Relaxed structures from a DFT study of the etch step (*Si)2(*SiCl)SiCl → the surface without it + SiCl2(g) (SiCl2 leaving, with its neighbour's Cl; biaxially strained by -2%) on Si(100)-(2×1), with one Cl on each dimer atom

They can include metastable forms, forms that only their symmetry keeps from distorting, and reference structures, such as a clean host or a free molecule. Many lattices were held, and may come from another functional. Learned potentials proposed many of the starting structures, and made any amorphous part.

A slab (8 Cl, 16 H and 56 Si atoms), relaxed in r2SCAN+rVV10 with the first 32 atoms held:
80
Lattice="10.6541 0 0 0 10.6541 0 0 0 27.5" pbc="T T F"
H 0.789 0.789 6.004
H 6.115 0.788 6
H 1.874 1.874 6.004
H 7.203 1.876 6
H 3.453 3.453 6.004
H 8.778 3.451 6
H 4.538 4.538 6.004
H 9.866 4.539 6
H 0.788 6.115 6
H 6.116 6.116 6.004
H 1.876 7.203 6
H 7.201 7.201 6.004
H 3.451 8.778 6
H 8.78 8.78 6.004
H 4.539 9.866 6
H 9.865 9.865 6.004
Si 0 0 6.927
Si 5.327 0 6.927
Si 2.663 2.663 6.927
Si 7.99 2.663 6.927
Si 0 5.327 6.927
Si 5.327 5.327 6.927
Si 2.663 7.99 6.927
Si 7.99 7.99 6.927
Si 3.995 1.332 8.286
Si 9.322 1.332 8.286
Si 1.332 3.995 8.286
Si 6.659 3.995 8.286
Si 3.995 6.659 8.286
Si 9.322 6.659 8.286
Si 1.332 9.322 8.286
Si 6.659 9.322 8.286
Si 8.049 5.291 9.643
Si 7.971 0.019 9.664
Si 5.327 2.643 9.653
Si 10.622 2.692 9.667
Si 2.645 5.35 9.667
Si 0.024 7.952 9.664
Si 5.292 8.042 9.667
Si 2.676 10.635 9.683
Si 6.726 6.698 10.875
Si 1.316 1.351 10.977
Si 3.997 3.998 10.973
Si 9.331 9.313 10.956
Si 6.628 1.326 11.089
Si 9.335 4.004 11.146
Si 1.327 6.641 11.129
Si 3.963 9.316 11.168
Si 5.454 5.337 12.184
Si 2.583 2.741 12.342
Si 7.98 8.009 12.3
Si 0.034 10.601 12.296
Si 5.266 0.077 12.55
Si 7.971 2.636 12.494
Si 0.011 5.338 12.6
Si 2.687 7.883 12.586
Si 9.295 1.161 13.71
Si 4.06 6.286 13.731
Si 3.923 1.593 13.833
Si 6.711 4.137 13.781
Si 9.303 6.802 13.819
Si 6.584 9.204 13.754
Si 1.334 9.385 13.839
Si 1.308 3.895 13.971
Si 4.554 3.797 14.593
Si 0.303 2.073 15.03
Si 7.563 5.876 15.038
Si 5.721 7.388 14.977
Si 8.321 10.138 14.986
Si 2.189 0.55 15.061
Si 10.143 8.584 15.078
Si 2.74 4.388 15.87
Cl 2.409 6.331 16.45
Cl 7.706 0.094 16.853
Cl 10.165 2.544 16.871
Cl 5.331 7.954 16.92
Cl 2.72 10.54 16.936
Cl 7.963 5.33 16.979
Cl 10.417 8.198 17.081
Cl 2.6 3.333 17.626

A slab (8 Cl, 16 H and 56 Si atoms), relaxed in r2SCAN+rVV10 with the first 32 atoms held:
80
Lattice="10.6541 0 0 0 10.6541 0 0 0 27.5" pbc="T T F"
H 0.789 0.789 6.004
H 6.115 0.788 6
H 1.874 1.874 6.004
H 7.203 1.876 6
H 3.453 3.453 6.004
H 8.778 3.451 6
H 4.538 4.538 6.004
H 9.866 4.539 6
H 0.788 6.115 6
H 6.116 6.116 6.004
H 1.876 7.203 6
H 7.201 7.201 6.004
H 3.451 8.778 6
H 8.78 8.78 6.004
H 4.539 9.866 6
H 9.865 9.865 6.004
Si 0 0 6.927
Si 5.327 0 6.927
Si 2.663 2.663 6.927
Si 7.99 2.663 6.927
Si 0 5.327 6.927
Si 5.327 5.327 6.927
Si 2.663 7.99 6.927
Si 7.99 7.99 6.927
Si 3.995 1.332 8.286
Si 9.322 1.332 8.286
Si 1.332 3.995 8.286
Si 6.659 3.995 8.286
Si 3.995 6.659 8.286
Si 9.322 6.659 8.286
Si 1.332 9.322 8.286
Si 6.659 9.322 8.286
Si 5.376 2.613 9.64
Si 7.98 0.01 9.655
Si 10.645 2.687 9.669
Si 8.007 5.31 9.683
Si 2.629 5.361 9.659
Si 5.304 8.002 9.669
Si 10.645 7.999 9.652
Si 2.681 10.64 9.683
Si 4.017 3.972 10.891
Si 1.348 1.364 11.007
Si 6.632 6.646 11.004
Si 9.307 9.335 11.003
Si 6.684 1.305 11.097
Si 9.355 4.009 11.116
Si 1.29 6.699 11.074
Si 3.985 9.297 11.117
Si 0.007 0.026 12.334
Si 2.712 2.744 12.328
Si 5.258 5.276 12.317
Si 7.96 7.987 12.34
Si 8.021 2.654 12.486
Si 0.028 5.366 12.536
Si 2.629 7.961 12.526
Si 5.338 10.628 12.495
Si 4.05 1.436 13.779
Si 9.456 1.37 13.823
Si 6.568 3.944 13.771
Si 1.739 4.314 13.8
Si 3.693 6.251 13.775
Si 9.233 6.714 13.83
Si 6.605 9.176 13.835
Si 1.281 9.407 13.823
Si 2.255 0.563 14.984
Si 0.698 2.411 14.97
Si 4.629 3.379 14.951
Si 7.421 5.74 14.988
Si 5.558 7.283 15.004
Si 10.141 8.508 15.047
Si 8.429 10.208 15.034
Cl 2.754 0.098 16.928
Cl 7.889 5.207 16.926
Cl 7.909 0.099 16.953
Cl 0.147 2.788 16.953
Cl 5.131 7.804 16.952
Cl 10.632 8.018 16.984
Si 2.108 4.881 17.562
Cl 3.496 3.569 18.421
Cl 1.02 5.445 19.244

A slab (6 Cl, 16 H and 55 Si atoms), relaxed in r2SCAN+rVV10 with the first 32 atoms held:
77
Lattice="10.6541 0 0 0 10.6541 0 0 0 27.5" pbc="T T F"
H 0.789 0.789 6.004
H 6.115 0.788 6
H 1.874 1.874 6.004
H 7.203 1.876 6
H 3.453 3.453 6.004
H 8.778 3.451 6
H 4.538 4.538 6.004
H 9.866 4.539 6
H 0.788 6.115 6
H 6.116 6.116 6.004
H 1.876 7.203 6
H 7.201 7.201 6.004
H 3.451 8.778 6
H 8.78 8.78 6.004
H 4.539 9.866 6
H 9.865 9.865 6.004
Si 0 0 6.927
Si 5.327 0 6.927
Si 2.663 2.663 6.927
Si 7.99 2.663 6.927
Si 0 5.327 6.927
Si 5.327 5.327 6.927
Si 2.663 7.99 6.927
Si 7.99 7.99 6.927
Si 3.995 1.332 8.286
Si 9.322 1.332 8.286
Si 1.332 3.995 8.286
Si 6.659 3.995 8.286
Si 3.995 6.659 8.286
Si 9.322 6.659 8.286
Si 1.332 9.322 8.286
Si 6.659 9.322 8.286
Si 5.377 2.614 9.639
Si 7.98 0.011 9.656
Si 10.644 2.686 9.67
Si 8.006 5.309 9.682
Si 2.629 5.362 9.659
Si 5.304 8.001 9.67
Si 10.645 8 9.651
Si 2.681 10.638 9.683
Si 4.018 3.973 10.89
Si 1.348 1.36 11.005
Si 6.631 6.643 11.005
Si 9.309 9.335 11.002
Si 6.683 1.307 11.097
Si 9.349 4.006 11.118
Si 1.29 6.7 11.073
Si 3.984 9.295 11.119
Si 0.005 0.027 12.336
Si 2.718 2.734 12.32
Si 5.256 5.273 12.32
Si 7.963 7.986 12.336
Si 8.014 2.654 12.494
Si 0.026 5.367 12.529
Si 2.623 7.965 12.53
Si 5.337 10.63 12.493
Si 4.048 1.436 13.781
Si 9.461 1.375 13.826
Si 6.554 3.943 13.782
Si 1.719 4.282 13.777
Si 3.709 6.271 13.778
Si 9.234 6.713 13.829
Si 6.616 9.183 13.827
Si 1.277 9.411 13.83
Si 2.248 0.571 14.987
Si 0.688 2.419 15.002
Si 4.67 3.32 15.03
Si 7.421 5.742 14.987
Si 5.573 7.303 15.004
Si 8.435 10.21 15.035
Si 10.143 8.502 15.052
Cl 2.767 0.119 16.932
Cl 7.891 0.1 16.949
Cl 0.142 2.832 16.943
Cl 7.878 5.218 16.931
Cl 5.159 7.849 16.945
Cl 0.005 7.984 16.978
